Relaxed structures from a DFT study of CH3N adsorbed on Mo/Si-terminated tetragonal MoSi2(110)

They can include metastable forms and reference structures, such as a clean host or a free molecule. Learned potentials proposed many of the starting structures, and made any amorphous part.

A slab (CH3Mo28NSi56), relaxed in rev-vdW-DF2 with the first 42 atoms held:
89
Lattice="12.0174 0 0 -6.0044 10.4182 0 0 0 22.5" pbc="T T F"
Si 10.746 0.245 6
Mo 8.155 0.744 6
Si 5.564 1.243 6
Si 3.021 1.733 6
Mo 0.43 2.232 6
Si 9.857 2.732 6
Si 7.314 3.222 6
Mo 4.723 3.721 6
Si 2.132 4.22 6
Si -0.411 4.71 6
Mo -3.002 5.209 6
Si 6.424 5.708 6
Si 3.881 6.198 6
Mo 1.29 6.697 6
Si -1.301 7.197 6
Si -3.844 7.686 6
Mo 5.583 8.186 6
Si 2.992 8.685 6
Si 0.449 9.175 6
Mo -2.142 9.674 6
Si -4.733 10.173 6
Mo 0 0 8.274
Si 9.426 0.499 8.274
Si 6.884 0.989 8.274
Mo 4.293 1.488 8.274
Si 1.702 1.988 8.274
Si -0.841 2.477 8.274
Mo 8.585 2.977 8.274
Si 5.994 3.476 8.274
Si 3.451 3.966 8.274
Mo 0.86 4.465 8.274
Si -1.731 4.964 8.274
Si 7.744 5.454 8.274
Mo 5.153 5.953 8.274
Si 2.562 6.452 8.274
Si 0.019 6.942 8.274
Mo -2.572 7.441 8.274
Si 6.854 7.941 8.274
Si 4.312 8.431 8.274
Mo 1.721 8.93 8.274
Si -0.871 9.429 8.274
Si -3.413 9.919 8.274
Mo 8.154 0.749 10.53
Mo 0.433 2.234 10.522
Mo 4.723 3.729 10.504
Mo 9.014 5.198 10.5
Mo 1.288 6.697 10.523
Mo 5.584 8.181 10.531
Si 0.47 9.17 10.527
Si -4.753 10.177 10.527
Si 10.743 0.245 10.58
Si 5.566 1.255 10.576
Si 3.022 1.745 10.575
Si 9.858 2.732 10.573
Si 7.314 3.225 10.563
Si 2.133 4.222 10.563
Si -0.413 4.708 10.562
Si 6.425 5.704 10.563
Si 3.88 6.198 10.574
Si -1.302 7.183 10.575
Si -3.846 7.673 10.575
Si 2.996 8.685 10.581
Mo -2.142 9.673 10.559
Mo 4.293 1.495 12.729
Mo 8.585 3.001 12.717
Mo 0.859 4.466 12.711
Mo 5.154 5.93 12.717
Mo -2.571 7.442 12.73
Mo 1.71 8.937 12.724
Mo -5.993 10.417 12.723
Si -0.804 2.471 12.837
Si 5.965 3.459 12.796
Si 3.472 3.949 12.796
Si -1.754 4.986 12.793
Si 7.775 5.474 12.795
Si 2.523 6.463 12.841
Si -0.769 9.417 12.758
Si -3.515 9.936 12.759
Si 9.386 0.511 12.853
Si 6.911 1.004 12.866
Si 1.677 2.001 12.857
Si 0.045 6.935 12.859
Si 6.828 7.931 12.868
Si 4.355 8.422 12.856
N -2.159 9.589 13.953
C -2.169 9.54 15.426
H -1.361 8.884 15.783
H -3.131 9.14 15.781
H 3.98 0.125 15.857

A slab (CH3Mo28NSi56), relaxed in rev-vdW-DF2 with the first 42 atoms held:
89
Lattice="12.0174 0 0 -6.0044 10.4182 0 0 0 22.5" pbc="T T F"
Si 10.746 0.245 6
Mo 8.155 0.744 6
Si 5.564 1.243 6
Si 3.021 1.733 6
Mo 0.43 2.232 6
Si 9.857 2.732 6
Si 7.314 3.222 6
Mo 4.723 3.721 6
Si 2.132 4.22 6
Si -0.411 4.71 6
Mo -3.002 5.209 6
Si 6.424 5.708 6
Si 3.881 6.198 6
Mo 1.29 6.697 6
Si -1.301 7.197 6
Si -3.844 7.686 6
Mo 5.583 8.186 6
Si 2.992 8.685 6
Si 0.449 9.175 6
Mo -2.142 9.674 6
Si -4.733 10.173 6
Mo 0 0 8.274
Si 9.426 0.499 8.274
Si 6.884 0.989 8.274
Mo 4.293 1.488 8.274
Si 1.702 1.988 8.274
Si -0.841 2.477 8.274
Mo 8.585 2.977 8.274
Si 5.994 3.476 8.274
Si 3.451 3.966 8.274
Mo 0.86 4.465 8.274
Si -1.731 4.964 8.274
Si 7.744 5.454 8.274
Mo 5.153 5.953 8.274
Si 2.562 6.452 8.274
Si 0.019 6.942 8.274
Mo -2.572 7.441 8.274
Si 6.854 7.941 8.274
Si 4.312 8.431 8.274
Mo 1.721 8.93 8.274
Si -0.871 9.429 8.274
Si -3.413 9.919 8.274
Mo 8.159 0.743 10.521
Mo 0.422 2.236 10.542
Mo 4.723 3.721 10.509
Mo -2.995 5.207 10.539
Mo 1.287 6.699 10.52
Mo 5.581 8.173 10.513
Mo -2.14 9.686 10.513
Si 10.745 0.221 10.565
Si 5.565 1.246 10.559
Si 3.016 1.739 10.579
Si 9.856 2.727 10.567
Si 7.315 3.22 10.568
Si 2.131 4.223 10.569
Si -0.41 4.714 10.566
Si 6.429 5.703 10.579
Si 3.88 6.195 10.559
Si -1.3 7.22 10.564
Si -3.848 7.696 10.564
Si 2.99 8.678 10.567
Si 0.451 9.182 10.567
Si -4.729 10.164 10.564
Mo 4.31 1.511 12.712
Mo 8.605 2.954 12.725
Mo 0.838 4.493 12.726
Mo 5.135 5.93 12.712
Mo -2.596 7.479 12.718
Mo 1.721 8.931 12.713
Mo -5.978 10.377 12.718
Si 6.907 1.019 12.816
Si -0.852 2.231 12.766
Si 5.994 3.469 12.802
Si 3.453 3.973 12.802
Si -1.715 5.204 12.758
Si 2.538 6.424 12.817
Si 6.823 7.881 12.833
Si 4.339 8.424 12.825
Si -0.899 9.436 12.825
Si -3.38 9.976 12.833
Si 9.385 0.462 12.86
Si 1.69 1.989 12.894
Si 7.756 5.454 12.892
Si 0.059 6.983 12.86
N -1.286 3.714 13.734
C -1.297 3.713 15.224
H 10.089 2.891 15.596
H -0.276 3.577 15.612
H -1.701 4.668 15.588

A slab (CH3Mo28NSi56), relaxed in rev-vdW-DF2 with the first 42 atoms held:
89
Lattice="12.0174 0 0 -6.0044 10.4182 0 0 0 22.5" pbc="T T F"
Si 10.746 0.245 6
Mo 8.155 0.744 6
Si 5.564 1.243 6
Si 3.021 1.733 6
Mo 0.43 2.232 6
Si 9.857 2.732 6
Si 7.314 3.222 6
Mo 4.723 3.721 6
Si 2.132 4.22 6
Si -0.411 4.71 6
Mo -3.002 5.209 6
Si 6.424 5.708 6
Si 3.881 6.198 6
Mo 1.29 6.697 6
Si -1.301 7.197 6
Si -3.844 7.686 6
Mo 5.583 8.186 6
Si 2.992 8.685 6
Si 0.449 9.175 6
Mo -2.142 9.674 6
Si -4.733 10.173 6
Mo 0 0 8.274
Si 9.426 0.499 8.274
Si 6.884 0.989 8.274
Mo 4.293 1.488 8.274
Si 1.702 1.988 8.274
Si -0.841 2.477 8.274
Mo 8.585 2.977 8.274
Si 5.994 3.476 8.274
Si 3.451 3.966 8.274
Mo 0.86 4.465 8.274
Si -1.731 4.964 8.274
Si 7.744 5.454 8.274
Mo 5.153 5.953 8.274
Si 2.562 6.452 8.274
Si 0.019 6.942 8.274
Mo -2.572 7.441 8.274
Si 6.854 7.941 8.274
Si 4.312 8.431 8.274
Mo 1.721 8.93 8.274
Si -0.871 9.429 8.274
Si -3.413 9.919 8.274
Si 10.767 0.242 10.527
Si 5.544 1.248 10.527
Mo 0.429 2.238 10.531
Mo 4.725 3.722 10.524
Mo -3.001 5.221 10.5
Mo 1.29 6.69 10.504
Mo 5.58 8.185 10.522
Mo -2.141 9.669 10.53
Mo 8.155 0.746 10.559
Si 3.017 1.733 10.581
Si 9.859 2.745 10.575
Si 7.315 3.236 10.576
Si 2.133 4.221 10.574
Si -0.411 4.715 10.563
Si 6.426 5.711 10.562
Si 3.88 6.196 10.562
Si -1.3 7.194 10.563
Si -3.845 7.687 10.573
Si 2.991 8.673 10.575
Si 0.447 9.164 10.576
Si -4.73 10.174 10.58
Mo 12.006 0.002 12.723
Mo 4.303 1.482 12.724
Mo 8.584 2.976 12.73
Mo 0.858 4.488 12.717
Mo 5.154 5.953 12.711
Mo -2.572 7.418 12.717
Mo 1.72 8.924 12.73
Si 9.527 0.482 12.758
Si 6.782 1.002 12.759
Si 3.489 3.956 12.841
Si -1.762 4.944 12.794
Si 7.767 5.433 12.793
Si 2.54 6.469 12.796
Si 0.048 6.959 12.796
Si 6.816 7.948 12.837
Si 1.658 1.996 12.857
Si -0.815 2.487 12.868
Si 5.968 3.484 12.859
Si 4.336 8.418 12.857
Si -0.898 9.414 12.865
Si -3.373 9.907 12.852
N 8.171 0.83 13.953
C 8.181 0.878 15.426
H 9.17 1.205 15.783
H 7.423 1.593 15.782
H 1.956 10.307 15.856
